Computed properties of MgAgInSeS2 (Cm)

This crystal was built from MgAgInSe3 (Cm; itself a constructed crystal) by replacing 66.7% of the Se by S in an ordered pattern.

r2SCAN: meta-GGA DFT (VASP), gave the structure
HSE06: hybrid DFT (VASP), at the r2SCAN geometry
PBEsol: plane-wave DFT (VASP), relaxed for itself

Computing times, on virtual CPUs of a shared AMD EPYC server
Method | k-points | One run
r2SCAN (VASP) | 7×5×7 | 4.4 min on 2 CPUs
PBEsol (VASP) | 7×5×7 | 2.1 min on 1 CPU
SCAN (VASP) | 7×5×7 | 12 min on 1 CPU
CAM-B3LYP (VASP) | 4×3×4 | 3.8 min on 16 CPUs
HSE06 (VASP) | 4×3×4 | 2.6 min on 16 CPUs
One run is the wall time to compute the 6-atom cell from scratch, at fixed geometry with those k-points, plus any analysis of its bands, orbitals and charges, which differs between methods.

The formation energy's elemental references include the S8 molecule.

The crystal is monoclinic (Cm). Its primitive cell in POSCAR format:
MgAgInSeS2
1.0
0 4.1251 0
-2.5298 0 5.3213
6.861 -2.0626 -0.0274
Mg S Se Ag In
1 2 1 1 1
Direct
0.6644 0.6823 0.3288
0.828 0.0898 0.6559
0.5011 0.7414 0.0022
0.1667 0.4292 0.3333
0.9916 0.9823 0.9831
0.3373 0.3498 0.6746

Band gap (eV): r2SCAN gives 0.96, HSE06 gives 1.62, PBEsol gives 0.45
Formation energy (eV/atom): r2SCAN gives −0.881, PBEsol gives −0.697
Volume per atom (Å³): r2SCAN gives 25.05, PBEsol gives 24.54
Bulk modulus (GPa): r2SCAN gives 55, PBEsol gives 57
Harmonic-mean electron mass (m_e): r2SCAN gives 0.180, PBEsol gives 0.118
Shear modulus (GPa): r2SCAN gives 16, PBEsol gives 15

In r2SCAN the gap is nearly direct; the valence edge is mainly S p and Ag d. CAM-B3LYP typically makes a semiconductor's gap 2.5 eV too wide. The hybrid CAM-B3LYP in the program VASP disagrees on the band gap, giving 4.34 eV.

At 0 K, PBEsol finds no imaginary vibration at the zone centre. Its r2SCAN energy of mixing from MgAgInSe3 and MgAgInS3 in the Cm structure is +11 meV/atom.